Relaxed structures from a DFT study of atomic Cl adsorbed on bare α-Al2O3(1-102)

They can include metastable forms and reference structures, such as a clean host or a free molecule. Learned potentials proposed many of the starting structures, and made any amorphous part.

A slab (Al60ClO90, net moment 1 μB), relaxed in r2SCAN+rVV10 with the first 50 atoms held:
151
Lattice="10.7983 0 0 0.6738 11.2722 0 0 0 26" pbc="T T F"
O 1.942 0.214 5
O 6.597 0.615 5
O 8.556 2.468 5
O 2.412 2.869 5
O 4.371 4.723 5
O 9.026 5.123 5
O 10.985 6.977 5
O 4.841 7.378 5
O 6.8 9.231 5
O 0.657 9.632 5
Al 8.32 0.701 5.405
Al 1.066 1.7 5.405
Al 4.136 2.955 5.405
Al 7.68 3.955 5.405
Al 10.749 5.21 5.405
Al 3.495 6.209 5.405
Al 6.565 7.464 5.405
Al 10.109 8.464 5.405
Al 2.38 9.719 5.405
Al 5.924 10.718 5.405
O 10.227 0.906 5.92
O 4.373 1.151 5.92
O 6.042 3.16 5.92
O 10.987 3.405 5.92
O 1.858 5.415 5.92
O 6.802 5.66 5.92
O 8.472 7.669 5.92
O 2.618 7.914 5.92
O 4.287 9.924 5.92
O 9.231 10.169 5.92
Al 2.884 0.315 6.686
Al 6.163 1.457 6.686
Al 9.498 2.569 6.686
Al 1.978 3.712 6.686
Al 5.314 4.824 6.686
Al 8.592 5.966 6.686
Al 1.129 7.078 6.686
Al 4.408 8.221 6.686
Al 7.743 9.333 6.686
Al 11.021 10.475 6.686
O 7.975 1.323 7.135
O 1.775 1.754 7.135
O 3.791 3.577 7.135
O 8.389 4.008 7.135
O 10.404 5.831 7.135
O 4.204 6.263 7.135
O 6.22 8.086 7.135
O 10.818 8.517 7.135
O 2.035 10.34 7.135
O 6.633 10.772 7.135
O 5.488 1.728 8.411
O 10.094 2.151 8.413
O 1.301 3.978 8.414
O 5.91 4.408 8.412
O 7.915 6.235 8.414
O 1.721 6.659 8.412
O 3.732 8.486 8.407
O 8.338 8.914 8.414
O 10.345 10.742 8.414
O 4.154 11.173 8.407
Al 8.592 0.925 8.804
Al 1.104 2.054 8.804
Al 4.409 3.186 8.804
Al 7.72 4.309 8.805
Al 11.019 5.436 8.806
Al 3.532 6.564 8.805
Al 6.837 7.691 8.805
Al 10.147 8.813 8.804
Al 2.655 9.938 8.797
Al 5.963 11.069 8.803
O 7.096 0.093 9.498
O 1.235 0.347 9.499
O 2.911 2.35 9.503
O 7.851 2.6 9.498
O 9.524 4.604 9.499
O 3.662 4.854 9.498
O 5.341 6.86 9.499
O 10.273 7.109 9.5
O 1.156 9.114 9.501
O 6.091 9.364 9.498
Al 3.038 0.643 10.182
Al 6.351 1.772 10.185
Al 9.656 2.899 10.191
Al 2.166 4.025 10.194
Al 5.469 5.157 10.193
Al 8.774 6.282 10.199
Al 1.286 7.403 10.195
Al 4.602 8.524 10.202
Al 7.895 9.653 10.196
Al 11.211 10.783 10.191
O 4.846 0.549 10.575
O 9.461 0.968 10.585
O 0.665 2.796 10.589
O 5.274 3.229 10.579
O 7.279 5.052 10.585
O 1.084 5.476 10.587
O 3.093 7.306 10.575
O 7.69 7.736 10.594
O 9.708 9.56 10.586
O 3.519 9.989 10.553
O 2.349 0.922 11.878
O 6.973 1.373 11.851
O 8.993 3.191 11.865
O 2.785 3.621 11.862
O 4.8 5.453 11.863
O 9.394 5.879 11.865
O 0.602 7.699 11.86
O 5.181 8.152 11.885
O 7.227 9.958 11.862
O 1.04 10.391 11.867
Al 5.453 0.117 12.29
Al 8.776 1.241 12.301
Al 1.262 2.38 12.316
Al 4.605 3.512 12.302
Al 7.873 4.639 12.312
Al 0.411 5.745 12.316
Al 3.71 6.931 12.321
Al 6.964 8.013 12.332
Al 10.284 9.117 12.304
Al 2.864 10.223 12.253
O 2.925 8.553 13.026
O 4.614 10.595 13.019
O 10.585 1.523 13.09
O 4.737 1.806 13.053
O 6.391 3.8 13.072
O 0.536 4.034 13.089
O 2.202 6.053 13.075
O 7.138 6.303 13.084
O 8.804 8.31 13.085
O 9.569 10.805 13.069
Al 3.153 1.009 13.564
Al 6.624 1.997 13.581
Al 9.689 3.252 13.599
Al 2.445 4.251 13.591
Al 5.502 5.512 13.599
Al 9.041 6.51 13.592
Al 1.326 7.754 13.593
Al 7.923 10.006 13.599
Al 11.422 10.99 13.573
Al 4.805 8.804 13.798
O 6.381 0.232 13.982
O 8.35 2.074 13.989
O 2.224 2.458 13.987
O 4.165 4.328 13.995
O 8.815 4.737 13.996
O 10.769 6.592 13.993
O 4.619 6.986 14.005
O 6.579 8.853 14.005
O 11.245 9.245 13.998
O 2.401 11.119 14.018
Cl 3.701 9.704 15.667

A slab (Al60ClO90, net moment 1 μB), relaxed in r2SCAN+rVV10 with the first 50 atoms held:
151
Lattice="10.7983 0 0 0.6738 11.2722 0 0 0 26" pbc="T T F"
O 1.942 0.214 5
O 6.597 0.615 5
O 8.556 2.468 5
O 2.412 2.869 5
O 4.371 4.723 5
O 9.026 5.123 5
O 10.985 6.977 5
O 4.841 7.378 5
O 6.8 9.231 5
O 0.657 9.632 5
Al 8.32 0.701 5.405
Al 1.066 1.7 5.405
Al 4.136 2.955 5.405
Al 7.68 3.955 5.405
Al 10.749 5.21 5.405
Al 3.495 6.209 5.405
Al 6.565 7.464 5.405
Al 10.109 8.464 5.405
Al 2.38 9.719 5.405
Al 5.924 10.718 5.405
O 10.227 0.906 5.92
O 4.373 1.151 5.92
O 6.042 3.16 5.92
O 10.987 3.405 5.92
O 1.858 5.415 5.92
O 6.802 5.66 5.92
O 8.472 7.669 5.92
O 2.618 7.914 5.92
O 4.287 9.924 5.92
O 9.231 10.169 5.92
Al 2.884 0.315 6.686
Al 6.163 1.457 6.686
Al 9.498 2.569 6.686
Al 1.978 3.712 6.686
Al 5.314 4.824 6.686
Al 8.592 5.966 6.686
Al 1.129 7.078 6.686
Al 4.408 8.221 6.686
Al 7.743 9.333 6.686
Al 11.021 10.475 6.686
O 7.975 1.323 7.135
O 1.775 1.754 7.135
O 3.791 3.577 7.135
O 8.389 4.008 7.135
O 10.404 5.831 7.135
O 4.204 6.263 7.135
O 6.22 8.086 7.135
O 10.818 8.517 7.135
O 2.035 10.34 7.135
O 6.633 10.772 7.135
O 5.486 1.725 8.414
O 10.09 2.152 8.407
O 1.304 3.982 8.407
O 5.909 4.405 8.415
O 7.914 6.231 8.414
O 1.727 6.662 8.41
O 3.734 8.49 8.412
O 8.338 8.914 8.412
O 10.344 10.742 8.41
O 4.154 11.171 8.413
Al 8.594 0.929 8.806
Al 1.097 2.053 8.797
Al 4.411 3.182 8.805
Al 7.72 4.306 8.806
Al 11.02 5.436 8.803
Al 3.537 6.56 8.805
Al 6.84 7.689 8.805
Al 10.146 8.813 8.804
Al 2.652 9.945 8.803
Al 5.965 11.072 8.805
O 7.094 0.097 9.5
O 1.234 0.347 9.5
O 2.913 2.353 9.499
O 7.845 2.601 9.501
O 9.526 4.603 9.499
O 3.665 4.853 9.505
O 5.343 6.856 9.5
O 10.275 7.106 9.498
O 1.156 9.114 9.494
O 6.093 9.364 9.498
Al 3.04 0.645 10.19
Al 6.353 1.769 10.197
Al 9.642 2.9 10.204
Al 2.169 4.021 10.183
Al 5.48 5.149 10.199
Al 8.775 6.271 10.199
Al 1.286 7.408 10.186
Al 4.599 8.532 10.188
Al 7.899 9.661 10.193
Al 11.204 10.788 10.19
O 4.847 0.545 10.588
O 9.454 0.971 10.575
O 0.664 2.801 10.554
O 5.271 3.222 10.59
O 7.285 5.042 10.596
O 1.095 5.479 10.575
O 3.097 7.311 10.58
O 7.701 7.732 10.585
O 9.707 9.561 10.58
O 3.518 9.99 10.583
O 2.364 0.953 11.866
O 6.961 1.38 11.871
O 9.009 3.18 11.887
O 2.782 3.599 11.879
O 4.798 5.444 11.864
O 9.396 5.88 11.863
O 0.612 7.707 11.852
O 5.215 8.134 11.86
O 7.231 9.959 11.861
O 1.03 10.383 11.855
Al 5.458 0.126 12.305
Al 8.802 1.281 12.321
Al 1.219 2.385 12.254
Al 4.599 3.488 12.318
Al 7.913 4.596 12.337
Al 0.397 5.749 12.29
Al 3.702 6.898 12.302
Al 7.032 7.993 12.315
Al 10.3 9.146 12.308
Al 2.827 10.236 12.297
O 10.588 1.518 13.026
O 0.569 4.049 13.017
O 4.69 1.788 13.093
O 6.38 3.792 13.097
O 2.206 6.079 13.054
O 7.15 6.292 13.083
O 8.817 8.306 13.077
O 2.965 8.555 13.075
O 4.63 10.558 13.066
O 9.575 10.814 13.073
Al 3.094 0.936 13.573
Al 6.635 1.988 13.607
Al 2.41 4.318 13.564
Al 5.515 5.5 13.592
Al 9.054 6.495 13.6
Al 1.321 7.758 13.582
Al 4.872 8.754 13.592
Al 7.944 10.016 13.59
Al 0.676 11.015 13.589
Al 9.765 3.227 13.798
O 6.377 0.224 13.995
O 8.349 2.069 14.009
O 2.22 2.489 14.017
O 4.132 4.338 13.988
O 8.828 4.735 14.006
O 10.783 6.583 13.983
O 4.635 6.986 13.992
O 6.592 8.846 13.994
O 11.25 9.245 13.989
O 2.406 11.1 13.996
Cl 0.329 2.806 15.667
